Relaxed structures from a DFT study of the reaction N-H* + AlMe2Cl → N-AlMeCl* + CH4 (first ligand exchange) on β-Si3N4(0001) with 6.0 NH2 and 6.0 NH per nm²

They can include metastable forms and reference structures, such as a clean host or a free molecule. Learned potentials proposed many of the starting structures, and made any amorphous part.

A slab (AlC2ClH51N69Si45), relaxed in r2SCAN+rVV10 with the first 60 atoms held:
169
Lattice="13.1581 0 0 -6.5791 11.3953 0 0 0 25" pbc="T T F"
H 10.907 0.976 6
H 6.859 1.361 6
H 1.971 1.461 6
H 4.328 4.775 6
H 0.28 5.159 6
H 8.55 5.26 6
H -2.251 8.573 6
H 6.859 8.958 6
H 1.971 9.058 6
H 4.546 1.866 6.36
H -0.657 2.727 6.36
H 9.269 3.005 6.359
H -2.033 5.664 6.36
H 5.922 6.525 6.36
H 2.689 6.803 6.359
H 4.546 9.463 6.36
H -0.657 10.323 6.36
H -3.89 10.602 6.359
N 8.772 0 7.197
Si 10.487 0.212 7.197
Si 7.731 1.379 7.197
Si 1.52 2.207 7.197
N -0.203 2.392 7.197
N 4.609 2.426 7.197
N 8.752 2.779 7.197
N 2.193 3.798 7.197
Si 3.908 4.011 7.197
Si 1.152 5.177 7.197
Si 8.099 6.006 7.197
N -1.97 6.225 7.197
N 6.376 6.191 7.197
N 2.173 6.577 7.197
N -4.386 7.597 7.197
Si -2.672 7.809 7.197
Si 7.731 8.975 7.197
Si 1.52 9.804 7.197
N -0.203 9.989 7.197
N 4.609 10.023 7.197
N -4.406 10.375 7.197
N 4.386 0 8.649
N 10.985 1.02 8.649
N 1.97 1.372 8.649
N 6.783 1.406 8.649
Si 5.059 1.591 8.649
Si -1.152 2.42 8.649
Si 9.251 3.586 8.649
N -2.193 3.799 8.649
N 4.406 4.818 8.649
N 0.203 5.205 8.649
N 8.549 5.171 8.649
Si -1.52 5.389 8.649
Si 5.427 6.218 8.649
Si 2.672 7.384 8.649
N 4.386 7.597 8.649
N -2.173 8.617 8.649
N 1.97 8.969 8.649
N 6.782 9.003 8.649
Si 5.059 9.188 8.649
Si -1.152 10.017 8.649
Si -3.908 11.183 8.649
N 8.77 0 10.126
Si 10.491 0.206 10.103
Si 7.739 1.393 10.102
Si 1.506 2.207 10.102
N -0.219 2.391 10.094
N 4.618 2.411 10.096
N 8.76 2.794 10.094
N 2.193 3.798 10.128
Si 3.914 3.996 10.101
Si 1.158 5.186 10.101
Si 8.088 6.007 10.102
N -1.961 6.213 10.093
N 6.362 6.191 10.093
N 2.18 6.589 10.091
N -4.384 7.597 10.128
Si -2.664 7.798 10.103
Si 7.739 8.986 10.104
Si 1.506 9.807 10.093
N -0.219 9.985 10.099
N 4.613 10.01 10.102
N -4.397 10.389 10.096
Si 2.675 7.394 11.545
N 1.959 8.972 11.548
N 10.973 1.016 11.552
N 1.957 1.378 11.555
N 6.8 1.418 11.556
Si 5.081 1.586 11.559
Si -1.165 2.411 11.555
Si 9.248 3.603 11.557
N -2.192 3.803 11.646
N 4.409 4.8 11.553
N 0.215 5.223 11.553
N 8.53 5.176 11.556
Si -1.505 5.389 11.556
Si 5.419 6.201 11.552
N 4.39 7.593 11.647
N -2.169 8.598 11.561
N 6.799 9.006 11.562
Si 5.08 9.182 11.558
Si -1.164 10 11.563
Si -3.909 11.201 11.557
N -2.188 11.393 11.655
N -0.154 2.422 12.931
N 4.572 2.455 12.939
N 8.754 2.735 12.94
N 6.422 6.21 12.936
N -2.017 6.254 12.938
N 2.188 6.513 12.935
N 4.573 10.065 12.931
N -4.411 10.331 12.94
Si 10.49 0.245 13.032
Si 7.724 1.378 13.027
Si 1.54 2.207 13.021
Si 3.901 4.02 13.018
Si 1.139 5.15 13.017
Si 8.118 6.002 13.024
Si -2.685 7.824 13.028
Si 7.732 8.963 13.026
Si 1.539 9.846 12.978
N -0.153 10.002 12.954
N 8.781 0.009 13.168
N 2.197 3.798 13.172
N 8.767 7.593 13.178
H 4.169 1.824 13.631
H 9.5 2.695 13.634
H -0.496 3.087 13.624
H -2.422 5.618 13.624
H 2.976 6.391 13.576
H 6.04 6.831 13.644
H -3.66 10.294 13.63
H -0.486 10.697 13.626
H 4.82 9.596 13.794
H 1.701 7.914 14.173
N 10.924 1.129 14.436
N 6.731 1.285 14.422
N 2.107 1.39 14.43
N 4.325 4.936 14.422
N 0.144 5.092 14.421
N 8.676 5.182 14.432
N -2.262 8.728 14.432
H 3.016 8.809 14.383
N 1.995 8.876 14.408
H -0.528 5.835 14.546
N 6.755 8.94 14.463
H 1.806 0.441 14.59
H 11.899 1.363 14.551
H 6.066 2.019 14.607
H 8.377 4.234 14.6
H 5.305 5.095 14.603
H -1.293 8.945 14.609
H 6.412 9.816 14.836
H 7.151 8.403 15.222
H 10.546 0.733 15.29
H 7.171 0.946 15.265
H 2.074 1.935 15.281
H 3.84 4.662 15.265
H 0.649 4.923 15.281
H 8.699 5.725 15.283
H -2.739 8.469 15.283
H -0.521 10.479 16.069
Al 1.734 9.132 16.359
H 2.452 6.652 16.516
H 0.723 6.807 16.843
Cl 3.686 10.064 16.775
C 0.223 10.293 16.849
C 1.699 7.277 17.011
H 0.556 11.272 17.21
H -0.314 9.831 17.685
H 1.895 7.217 18.085

A slab (AlC2ClH51N69Si45), relaxed in r2SCAN+rVV10 with the first 60 atoms held:
169
Lattice="13.1581 0 0 -6.5791 11.3953 0 0 0 25" pbc="T T F"
H 10.907 0.976 6
H 6.859 1.361 6
H 1.971 1.461 6
H 4.328 4.775 6
H 0.28 5.159 6
H 8.55 5.26 6
H -2.251 8.573 6
H 6.859 8.958 6
H 1.971 9.058 6
H 4.546 1.866 6.36
H -0.657 2.727 6.36
H 9.269 3.005 6.359
H -2.033 5.664 6.36
H 5.922 6.525 6.36
H 2.689 6.803 6.359
H 4.546 9.463 6.36
H -0.657 10.323 6.36
H -3.89 10.602 6.359
N 8.772 0 7.197
Si 10.487 0.212 7.197
Si 7.731 1.379 7.197
Si 1.52 2.207 7.197
N -0.203 2.392 7.197
N 4.609 2.426 7.197
N 8.752 2.779 7.197
N 2.193 3.798 7.197
Si 3.908 4.011 7.197
Si 1.152 5.177 7.197
Si 8.099 6.006 7.197
N -1.97 6.225 7.197
N 6.376 6.191 7.197
N 2.173 6.577 7.197
N -4.386 7.597 7.197
Si -2.672 7.809 7.197
Si 7.731 8.975 7.197
Si 1.52 9.804 7.197
N -0.203 9.989 7.197
N 4.609 10.023 7.197
N -4.406 10.375 7.197
N 4.386 0 8.649
N 10.985 1.02 8.649
N 1.97 1.372 8.649
N 6.783 1.406 8.649
Si 5.059 1.591 8.649
Si -1.152 2.42 8.649
Si 9.251 3.586 8.649
N -2.193 3.799 8.649
N 4.406 4.818 8.649
N 0.203 5.205 8.649
N 8.549 5.171 8.649
Si -1.52 5.389 8.649
Si 5.427 6.218 8.649
Si 2.672 7.384 8.649
N 4.386 7.597 8.649
N -2.173 8.617 8.649
N 1.97 8.969 8.649
N 6.782 9.003 8.649
Si 5.059 9.188 8.649
Si -1.152 10.017 8.649
Si -3.908 11.183 8.649
N 8.773 0 10.129
Si 10.494 0.201 10.102
Si 7.742 1.393 10.1
Si 1.506 2.209 10.103
N -0.22 2.392 10.096
N 4.616 2.415 10.093
N 8.761 2.796 10.097
N 2.192 3.799 10.127
Si 3.912 4.001 10.101
Si 1.158 5.188 10.104
Si 8.083 6.004 10.105
N -1.957 6.214 10.101
N 6.359 6.189 10.093
N 2.179 6.589 10.093
N -4.385 7.595 10.125
Si -2.668 7.796 10.094
Si 7.734 8.981 10.102
Si 1.509 9.805 10.101
N -0.217 9.988 10.092
N 4.617 10.01 10.094
N -4.395 10.383 10.1
Si 5.08 1.591 11.55
N -2.177 8.609 11.55
N 6.79 8.993 11.55
Si -1.162 10.013 11.545
N 4.39 0.006 11.645
N 10.987 1.007 11.555
N 1.961 1.383 11.561
N 6.797 1.415 11.552
Si -1.168 2.412 11.557
Si 9.243 3.612 11.562
N 4.41 4.799 11.554
N 0.22 5.215 11.561
N 8.529 5.183 11.56
Si -1.497 5.391 11.567
Si 5.414 6.207 11.555
Si 2.664 7.396 11.556
N 4.381 7.595 11.646
N 1.947 8.969 11.554
Si 5.073 9.18 11.554
Si -3.91 11.2 11.554
N -2.193 3.807 11.659
N -0.162 2.411 12.94
N 4.572 2.457 12.933
N 8.745 2.729 12.937
N 6.413 6.209 12.936
N 2.169 6.523 12.939
N -0.158 10.032 12.938
N 4.557 10.051 12.93
N -4.419 10.323 12.932
Si 10.473 0.23 13.02
Si 7.727 1.366 13.016
Si 1.53 2.22 13.016
Si 3.905 4.03 13.023
Si 1.145 5.158 13.031
Si 8.103 5.997 13.042
N -1.991 6.274 12.957
Si -2.718 7.809 12.984
Si 7.703 8.963 13.027
Si 1.547 9.803 13.018
N 8.768 0 13.173
N 2.204 3.795 13.171
N 8.759 7.6 13.172
H 9.489 2.701 13.633
H -0.491 3.103 13.616
H 2.919 6.496 13.629
H 6.059 6.852 13.642
H 4.148 9.421 13.62
H -0.445 10.78 13.573
H 4.272 1.816 13.661
H -2.357 5.644 13.67
H -4.242 10.858 13.775
H -1.162 8.952 14.199
H -2.612 9.631 14.326
N 10.897 1.132 14.426
N 6.722 1.281 14.424
N 4.339 4.914 14.434
N 0.167 5.039 14.434
N 8.626 5.192 14.444
N -2.145 8.723 14.414
N 6.72 8.925 14.429
N 2.097 8.971 14.423
N 1.999 1.362 14.466
H 6.018 9.639 14.547
H 11.861 1.391 14.569
H 6.13 2.076 14.619
H 8.395 4.233 14.634
H 5.312 5.114 14.615
H 1.78 8.021 14.553
H -0.512 5.737 14.694
H 1.296 0.74 14.848
H 2.311 1.973 15.208
H 9 5.685 15.241
H 10.454 0.84 15.286
H 7.212 0.989 15.26
H 0.626 4.682 15.26
H 3.837 4.687 15.28
H 7.193 8.708 15.295
H 1.998 9.499 15.28
Al -2.25 8.391 16.369
H -4.368 9.92 16.452
Cl -2.106 6.224 16.617
H -0.534 10.307 16.595
H 0.272 8.743 16.744
H 8.383 8.248 16.872
C -4.01 9.025 16.974
C -0.631 9.298 17.017
H -3.98 9.28 18.038
H -0.617 9.408 18.106

A slab (AlC2ClH51N69Si45), relaxed in r2SCAN+rVV10 with the first 60 atoms held:
169
Lattice="13.1581 0 0 -6.5791 11.3953 0 0 0 25" pbc="T T F"
H 10.907 0.976 6
H 6.859 1.361 6
H 1.971 1.461 6
H 4.328 4.775 6
H 0.28 5.159 6
H 8.55 5.26 6
H -2.251 8.573 6
H 6.859 8.958 6
H 1.971 9.058 6
H 4.546 1.866 6.36
H -0.657 2.727 6.36
H 9.269 3.005 6.359
H -2.033 5.664 6.36
H 5.922 6.525 6.36
H 2.689 6.803 6.359
H 4.546 9.463 6.36
H -0.657 10.323 6.36
H -3.89 10.602 6.359
N 8.772 0 7.197
Si 10.487 0.212 7.197
Si 7.731 1.379 7.197
Si 1.52 2.207 7.197
N -0.203 2.392 7.197
N 4.609 2.426 7.197
N 8.752 2.779 7.197
N 2.193 3.798 7.197
Si 3.908 4.011 7.197
Si 1.152 5.177 7.197
Si 8.099 6.006 7.197
N -1.97 6.225 7.197
N 6.376 6.191 7.197
N 2.173 6.577 7.197
N -4.386 7.597 7.197
Si -2.672 7.809 7.197
Si 7.731 8.975 7.197
Si 1.52 9.804 7.197
N -0.203 9.989 7.197
N 4.609 10.023 7.197
N -4.406 10.375 7.197
N 4.386 0 8.649
N 10.985 1.02 8.649
N 1.97 1.372 8.649
N 6.783 1.406 8.649
Si 5.059 1.591 8.649
Si -1.152 2.42 8.649
Si 9.251 3.586 8.649
N -2.193 3.799 8.649
N 4.406 4.818 8.649
N 0.203 5.205 8.649
N 8.549 5.171 8.649
Si -1.52 5.389 8.649
Si 5.427 6.218 8.649
Si 2.672 7.384 8.649
N 4.386 7.597 8.649
N -2.173 8.617 8.649
N 1.97 8.969 8.649
N 6.782 9.003 8.649
Si 5.059 9.188 8.649
Si -1.152 10.017 8.649
Si -3.908 11.183 8.649
N 8.77 0 10.127
Si 10.49 0.206 10.102
Si 7.738 1.393 10.101
Si 1.506 2.206 10.103
N -0.219 2.389 10.095
N 4.619 2.41 10.096
N 8.759 2.794 10.094
N 2.193 3.797 10.125
Si 3.914 3.996 10.101
Si 1.157 5.184 10.1
Si 8.087 6.008 10.101
N -1.963 6.213 10.093
N 6.362 6.192 10.094
N 2.179 6.589 10.09
N -4.384 7.598 10.129
Si -2.664 7.798 10.104
Si 7.74 8.986 10.104
Si 1.506 9.807 10.093
N -0.218 9.984 10.1
N 4.613 10.01 10.102
N -4.396 10.389 10.097
N 0.211 5.217 11.549
Si 2.673 7.391 11.545
N 1.965 8.975 11.546
N 10.971 1.017 11.552
N 1.958 1.376 11.555
N 6.8 1.416 11.555
Si 5.08 1.588 11.561
Si -1.164 2.41 11.557
Si 9.246 3.604 11.556
N -2.194 3.801 11.647
N 4.408 4.801 11.552
N 8.531 5.177 11.554
Si -1.507 5.387 11.554
Si 5.418 6.2 11.553
N -2.168 8.598 11.562
N 6.8 9.006 11.563
Si 5.081 9.182 11.557
Si -1.16 9.999 11.566
Si -3.907 11.201 11.558
N 4.389 7.593 11.651
N -2.185 11.392 11.659
N -0.156 2.413 12.936
N 4.573 2.461 12.938
N 8.746 2.736 12.938
N 6.425 6.209 12.934
N -2.019 6.253 12.934
N 2.179 6.51 12.929
N 4.58 10.068 12.934
N -4.407 10.33 12.941
Si 10.489 0.244 13.029
Si 7.72 1.377 13.026
Si 1.54 2.207 13.022
Si 3.896 4.025 13.019
Si 1.131 5.149 13.017
Si 8.12 6.001 13.024
Si -2.681 7.822 13.029
Si 7.737 8.961 13.023
Si 1.546 9.842 12.979
N -0.147 9.994 12.959
N 8.782 0.011 13.174
N 2.193 3.798 13.166
N 8.77 7.592 13.177
H 4.169 1.83 13.631
H 9.489 2.712 13.634
H -0.489 3.091 13.624
H -2.408 5.618 13.629
H 2.958 6.4 13.583
H -3.655 10.288 13.628
H -0.485 10.682 13.634
H 6.028 6.803 13.655
H 4.879 9.615 13.79
H 1.677 7.933 14.228
H 3.055 8.742 14.267
N 10.919 1.125 14.437
N 6.723 1.283 14.416
N 2.113 1.392 14.43
N 4.315 4.944 14.419
N 0.131 5.078 14.416
N 8.672 5.182 14.434
N -2.26 8.725 14.437
N 2.05 8.878 14.398
H -0.522 5.841 14.532
N 6.76 8.955 14.464
H 1.825 0.44 14.591
H 11.882 1.377 14.599
H 6.051 2.011 14.6
H 8.354 4.241 14.61
H 5.291 5.083 14.633
H -1.285 8.907 14.622
H 6.481 9.85 14.845
H 7.146 8.399 15.215
H 7.128 0.909 15.26
H 10.434 0.879 15.287
H 2.087 1.938 15.28
H 3.779 4.75 15.254
H 0.662 4.98 15.273
H 8.716 5.729 15.281
H -2.736 8.44 15.282
H 4.298 10.389 16.334
H -0.299 10.459 16.318
Al 1.985 9.158 16.366
H 4.497 8.648 16.505
C 3.874 9.498 16.809
Cl 1.449 7.111 16.942
C 0.596 10.42 16.946
H 7.548 0.05 17.056
H 4.021 9.618 17.887
H 0.258 10.12 17.944

A slab (AlC2ClH51N69Si45), relaxed in r2SCAN+rVV10 with the first 60 atoms held:
169
Lattice="13.1581 0 0 -6.5791 11.3953 0 0 0 25" pbc="T T F"
H 10.907 0.976 6
H 6.859 1.361 6
H 1.971 1.461 6
H 4.328 4.775 6
H 0.28 5.159 6
H 8.55 5.26 6
H -2.251 8.573 6
H 6.859 8.958 6
H 1.971 9.058 6
H 4.546 1.866 6.36
H -0.657 2.727 6.36
H 9.268 3.005 6.359
H -2.033 5.664 6.36
H 5.922 6.525 6.36
H 2.69 6.803 6.359
H 4.546 9.463 6.36
H -0.657 10.323 6.36
H -3.89 10.602 6.359
N 8.772 0 7.197
Si 10.487 0.212 7.197
Si 7.731 1.378 7.197
Si 1.52 2.207 7.197
N -0.203 2.392 7.197
N 4.609 2.426 7.197
N 8.752 2.779 7.197
N 2.193 3.798 7.197
Si 3.908 4.011 7.197
Si 1.152 5.177 7.197
Si 8.099 6.006 7.197
N -1.97 6.225 7.197
N 6.376 6.19 7.197
N 2.173 6.577 7.197
N -4.386 7.597 7.197
Si -2.672 7.809 7.197
Si 7.731 8.975 7.197
Si 1.52 9.804 7.197
N -0.203 9.989 7.197
N 4.609 10.023 7.197
N -4.406 10.375 7.197
N 4.386 0 8.649
N 10.985 1.02 8.649
N 1.97 1.372 8.649
N 6.782 1.406 8.649
Si 5.059 1.591 8.649
Si -1.152 2.42 8.649
Si 9.251 3.586 8.649
N -2.193 3.798 8.649
N 4.406 4.818 8.649
N 0.203 5.205 8.649
N 8.549 5.171 8.649
Si -1.52 5.39 8.649
Si 5.427 6.218 8.649
Si 2.672 7.384 8.649
N 4.386 7.597 8.649
N -2.173 8.617 8.649
N 1.97 8.969 8.649
N 6.782 9.003 8.649
Si 5.059 9.188 8.649
Si -1.152 10.017 8.649
Si -3.908 11.183 8.649
N 8.77 0 10.12
Si 10.489 0.207 10.102
Si 7.738 1.393 10.103
Si 1.506 2.208 10.103
N -0.218 2.394 10.094
N 4.617 2.41 10.097
N 8.759 2.794 10.096
N 2.192 3.798 10.129
Si 3.913 3.995 10.101
Si 1.157 5.186 10.102
Si 8.088 6.007 10.102
N -1.961 6.213 10.095
N 6.362 6.189 10.094
N 2.18 6.589 10.092
N -4.384 7.597 10.128
Si -2.664 7.798 10.103
Si 7.739 8.986 10.103
Si 1.506 9.808 10.094
N -0.219 9.984 10.1
N 4.611 10.01 10.1
N -4.398 10.389 10.097
N 10.974 1.019 11.548
Si 2.674 7.395 11.546
N 1.962 8.974 11.549
N 1.958 1.379 11.555
N 6.798 1.418 11.556
Si 5.081 1.586 11.56
Si -1.165 2.411 11.555
Si 9.246 3.603 11.56
N -2.193 3.803 11.65
N 4.407 4.8 11.554
N 0.216 5.226 11.558
N 8.529 5.176 11.556
Si -1.506 5.389 11.559
Si 5.417 6.199 11.551
N 4.39 7.591 11.643
N -2.17 8.599 11.559
N 6.797 9.004 11.561
Si 5.077 9.181 11.553
Si -1.161 9.999 11.566
Si -3.908 11.202 11.557
N -2.187 11.392 11.657
N -0.153 2.418 12.932
N 4.574 2.454 12.94
N 8.745 2.739 12.944
N 6.42 6.209 12.936
N -2.016 6.257 12.941
N 2.188 6.521 12.942
N 4.577 10.062 12.93
N -4.411 10.332 12.94
Si 10.493 0.243 13.027
Si 7.721 1.374 13.029
Si 1.541 2.21 13.021
Si 3.902 4.019 13.019
Si 1.141 5.157 13.021
Si 8.115 6 13.024
Si -2.689 7.826 13.024
Si 7.735 8.962 13.019
Si 1.543 9.851 12.979
N -0.15 9.996 12.959
N 8.786 0.014 13.14
N 2.196 3.802 13.176
N 8.763 7.591 13.172
H 4.179 1.824 13.636
H 9.489 2.705 13.64
H -0.505 3.072 13.63
H -2.421 5.621 13.628
H 2.982 6.395 13.576
H -3.652 10.277 13.621
H -0.481 10.688 13.635
H 6.02 6.801 13.657
H 4.936 9.633 13.776
H 1.767 7.944 14.21
H 3.067 8.87 14.341
N 10.927 1.102 14.44
N 6.74 1.251 14.431
N 2.111 1.393 14.429
N 4.328 4.934 14.423
N 0.149 5.102 14.429
N 8.671 5.187 14.437
N -2.281 8.746 14.418
N 2.047 8.916 14.42
N 6.759 8.977 14.466
H 1.838 0.434 14.579
H 11.892 1.34 14.605
H 6.078 1.986 14.628
H 8.368 4.242 14.617
H 5.309 5.077 14.614
H -0.521 5.844 14.569
H -1.309 8.947 14.596
H 6.546 9.889 14.851
H 7.128 8.4 15.21
H 10.437 0.829 15.284
H 7.231 0.948 15.266
H 2.086 1.928 15.284
H 3.837 4.664 15.265
H 0.634 4.881 15.288
H 8.71 5.736 15.283
H -2.737 8.457 15.272
Al 1.819 9.126 16.386
H -0.39 7.754 16.474
H 4.261 8.301 16.619
H 3.156 6.935 16.66
H -0.74 9.477 16.676
Cl 2.246 11.231 16.833
C -0.019 8.688 16.91
C 3.287 7.97 17
H -0.05 8.557 17.997
H 3.373 7.937 18.09

A slab (H45N69Si45), relaxed in r2SCAN+rVV10 with the first 60 atoms held:
159
Lattice="13.1581 0 0 -6.5791 11.3953 0 0 0 25" pbc="T T F"
H 10.907 0.976 6
H 6.859 1.361 6
H 1.971 1.461 6
H 4.328 4.775 6
H 0.28 5.159 6
H 8.55 5.26 6
H -2.251 8.573 6
H 6.859 8.958 6
H 1.971 9.058 6
H 4.546 1.866 6.36
H -0.657 2.727 6.36
H 9.268 3.005 6.359
H -2.033 5.664 6.36
H 5.922 6.525 6.36
H 2.69 6.803 6.359
H 4.546 9.463 6.36
H -0.657 10.323 6.36
H -3.89 10.602 6.359
N 8.772 0 7.197
Si 10.487 0.212 7.197
Si 7.731 1.378 7.197
Si 1.52 2.207 7.197
N -0.203 2.392 7.197
N 4.609 2.426 7.197
N 8.752 2.779 7.197
N 2.193 3.798 7.197
Si 3.908 4.011 7.197
Si 1.152 5.177 7.197
Si 8.099 6.006 7.197
N -1.97 6.225 7.197
N 6.376 6.19 7.197
N 2.173 6.577 7.197
N -4.386 7.597 7.197
Si -2.672 7.809 7.197
Si 7.731 8.975 7.197
Si 1.52 9.804 7.197
N -0.203 9.989 7.197
N 4.609 10.023 7.197
N -4.406 10.375 7.197
N 4.386 0 8.649
N 10.985 1.02 8.649
N 1.97 1.372 8.649
N 6.782 1.406 8.649
Si 5.059 1.591 8.649
Si -1.152 2.42 8.649
Si 9.251 3.586 8.649
N -2.193 3.798 8.649
N 4.406 4.818 8.649
N 0.203 5.205 8.649
N 8.549 5.171 8.649
Si -1.52 5.39 8.649
Si 5.427 6.218 8.649
Si 2.672 7.384 8.649
N 4.386 7.597 8.649
N -2.173 8.617 8.649
N 1.97 8.969 8.649
N 6.782 9.003 8.649
Si 5.059 9.188 8.649
Si -1.152 10.017 8.649
Si -3.908 11.183 8.649
N 8.772 0 10.131
Si 10.493 0.2 10.102
Si 7.738 1.39 10.102
Si 1.506 2.208 10.102
N -0.219 2.392 10.095
N 4.617 2.413 10.095
N 8.759 2.792 10.095
N 2.193 3.799 10.131
Si 3.914 3.999 10.102
Si 1.159 5.189 10.102
Si 8.085 6.006 10.102
N -1.962 6.212 10.095
N 6.36 6.19 10.095
N 2.181 6.59 10.095
N -4.386 7.597 10.131
Si -2.665 7.797 10.102
Si 7.738 8.987 10.102
Si 1.506 9.805 10.102
N -0.219 9.988 10.095
N 4.617 10.01 10.095
N -4.399 10.389 10.095
N 4.386 0 11.649
N 10.99 1.003 11.556
N 1.952 1.376 11.556
N 6.795 1.42 11.557
Si 5.075 1.587 11.557
Si -1.163 2.408 11.557
Si 9.246 3.602 11.556
N -2.193 3.799 11.649
N 4.411 4.801 11.556
N 0.216 5.218 11.556
N 8.531 5.175 11.556
Si -1.504 5.386 11.556
Si 5.416 6.207 11.556
Si 2.667 7.4 11.557
N 4.386 7.597 11.649
N -2.168 8.599 11.556
N 1.952 8.973 11.556
N 6.795 9.016 11.556
Si 5.075 9.184 11.556
Si -1.163 10.005 11.556
Si -3.912 11.198 11.556
N -0.157 2.42 12.938
N 4.562 2.452 12.938
N 8.753 2.725 12.938
N 6.422 6.219 12.938
N -2.017 6.251 12.938
N 2.175 6.523 12.939
N -0.157 10.017 12.938
N 4.562 10.05 12.938
N -4.405 10.322 12.938
Si 10.476 0.227 13.019
Si 7.723 1.363 13.019
Si 1.537 2.209 13.019
Si 3.897 4.025 13.019
Si 1.144 5.161 13.019
Si 8.116 6.008 13.019
Si -2.682 7.824 13.019
Si 7.723 8.96 13.019
Si 1.537 9.806 13.019
N 8.772 0 13.184
N 2.193 3.798 13.184
N -4.386 7.597 13.184
H 4.144 1.819 13.62
H 9.509 2.68 13.62
H -0.497 3.097 13.62
H -2.434 5.618 13.62
H 2.933 6.475 13.619
H 6.083 6.898 13.619
H 4.144 9.417 13.619
H -3.648 10.277 13.62
H -0.498 10.693 13.621
N 10.916 1.129 14.427
N 6.722 1.293 14.427
N 2.098 1.377 14.427
N 4.337 4.928 14.426
N 0.143 5.091 14.427
N 8.677 5.175 14.427
N -2.242 8.726 14.427
N 6.722 8.89 14.427
N 2.1 8.973 14.425
H 1.786 0.425 14.56
H 11.895 1.333 14.563
H 6.054 2.039 14.561
H 8.364 4.224 14.56
H 5.317 5.135 14.556
H -0.524 5.838 14.561
H 1.793 8.02 14.558
H -1.261 8.928 14.562
H 6.054 9.635 14.559
H 10.481 0.809 15.281
H 7.217 1.079 15.282
H 2.033 1.911 15.282
H 3.911 4.601 15.282
H 0.639 4.879 15.282
H 8.612 5.71 15.282
H -2.674 8.403 15.281
H 7.217 8.679 15.282
H 2.043 9.506 15.282

A slab (AlCClH47N69Si45), relaxed in r2SCAN+rVV10 with the first 60 atoms held:
164
Lattice="13.1581 0 0 -6.5791 11.3953 0 0 0 25" pbc="T T F"
H 10.907 0.976 6
H 6.859 1.361 6
H 1.971 1.461 6
H 4.328 4.775 6
H 0.28 5.159 6
H 8.55 5.26 6
H -2.251 8.573 6
H 6.859 8.958 6
H 1.971 9.058 6
H 4.546 1.866 6.36
H -0.657 2.727 6.36
H 9.269 3.005 6.359
H -2.033 5.664 6.36
H 5.922 6.525 6.36
H 2.689 6.803 6.359
H 4.546 9.463 6.36
H -0.657 10.323 6.36
H -3.89 10.602 6.359
N 8.772 0 7.197
Si 10.487 0.212 7.197
Si 7.731 1.379 7.197
Si 1.52 2.207 7.197
N -0.203 2.392 7.197
N 4.609 2.426 7.197
N 8.752 2.779 7.197
N 2.193 3.798 7.197
Si 3.908 4.011 7.197
Si 1.152 5.177 7.197
Si 8.099 6.006 7.197
N -1.97 6.225 7.197
N 6.376 6.191 7.197
N 2.173 6.577 7.197
N -4.386 7.597 7.197
Si -2.672 7.809 7.197
Si 7.731 8.975 7.197
Si 1.52 9.804 7.197
N -0.203 9.989 7.197
N 4.609 10.023 7.197
N -4.406 10.375 7.197
N 4.386 0 8.649
N 10.985 1.02 8.649
N 1.97 1.372 8.649
N 6.783 1.406 8.649
Si 5.059 1.591 8.649
Si -1.152 2.42 8.649
Si 9.251 3.586 8.649
N -2.193 3.799 8.649
N 4.406 4.818 8.649
N 0.203 5.205 8.649
N 8.549 5.171 8.649
Si -1.52 5.389 8.649
Si 5.427 6.218 8.649
Si 2.672 7.384 8.649
N 4.386 7.597 8.649
N -2.173 8.617 8.649
N 1.97 8.969 8.649
N 6.782 9.003 8.649
Si 5.059 9.188 8.649
Si -1.152 10.017 8.649
Si -3.908 11.183 8.649
N 8.773 0.001 10.117
Si 10.494 0.203 10.091
Si 7.744 1.392 10.096
Si 1.509 2.207 10.101
N -0.213 2.404 10.086
N 4.61 2.405 10.087
N 8.754 2.801 10.095
N 2.193 3.798 10.129
Si 3.914 3.998 10.109
Si 1.158 5.187 10.103
Si 8.084 6.01 10.103
N -1.962 6.215 10.095
N 6.357 6.193 10.104
N 2.184 6.59 10.097
N -4.389 7.602 10.135
Si -2.666 7.798 10.104
Si 7.73 8.987 10.102
Si 1.512 9.808 10.093
N -0.215 9.972 10.1
N 4.612 10.01 10.1
N -4.402 10.386 10.097
N 10.979 1.036 11.516
N 6.793 1.401 11.538
Si 5.075 1.547 11.524
Si -1.161 2.425 11.542
N 1.982 8.981 11.545
N 1.958 1.368 11.552
Si 9.244 3.616 11.555
N -2.193 3.812 11.647
N 4.406 4.79 11.574
N 0.219 5.239 11.562
N 8.535 5.194 11.56
Si -1.503 5.397 11.563
Si 5.407 6.201 11.565
Si 2.678 7.398 11.553
N -2.169 8.586 11.571
N 6.777 9.012 11.556
Si 5.049 9.219 11.595
Si -1.143 9.975 11.574
Si -3.912 11.19 11.561
N -2.186 11.355 11.65
N 4.388 7.603 11.667
N -0.142 2.433 12.913
N 4.562 2.391 12.887
N 8.724 2.764 12.938
N 6.413 6.204 12.946
Si 10.496 0.262 12.983
Si 7.711 1.392 13.005
Si 1.549 2.214 13.014
Si 3.918 3.95 13.035
Si 1.156 5.162 13.022
Si 8.102 5.999 13.035
N -2.03 6.252 12.95
N 2.182 6.539 12.955
Si -2.699 7.82 13.032
Si 7.706 8.957 12.997
Si 1.601 9.85 12.982
N -0.112 9.979 12.964
N 4.566 10.082 12.978
N -4.429 10.324 12.954
N 8.782 0.046 13.146
N 2.202 3.805 13.155
N 8.744 7.6 13.202
H 4.21 1.774 13.614
H 9.505 2.665 13.593
H -0.478 3.11 13.597
H -2.431 5.61 13.633
H 2.932 6.529 13.644
H -3.659 10.252 13.621
H -0.443 10.686 13.624
H 5.925 6.517 13.781
N 10.877 1.285 14.324
N 6.719 1.284 14.419
N 2.112 1.414 14.427
N 0.159 5.084 14.427
N 8.655 5.186 14.45
N -2.27 8.742 14.429
N 2.289 9.063 14.429
H 11.856 1.485 14.472
H 2.011 8.089 14.512
N 6.668 9.091 14.469
H 1.871 0.459 14.628
H 6.044 2.018 14.584
H 8.389 4.221 14.576
N 4.456 4.436 14.577
H -0.506 5.827 14.581
H -1.291 8.954 14.559
H 5.436 4.655 14.689
Al 4.506 9.288 14.66
H 6.864 10.011 14.86
H 3.918 5.087 15.124
H 10.453 0.987 15.19
H 6.974 8.422 15.172
H 7.238 1.082 15.264
H 2.256 1.976 15.252
H 0.638 4.827 15.278
H 8.596 5.711 15.31
H -2.698 8.432 15.29
H 1.954 9.544 15.261
Cl 4.494 7.263 15.588
C 4.535 10.378 16.323
H 5.304 11.156 16.355
H 3.588 10.877 16.566
H 4.733 9.703 17.162
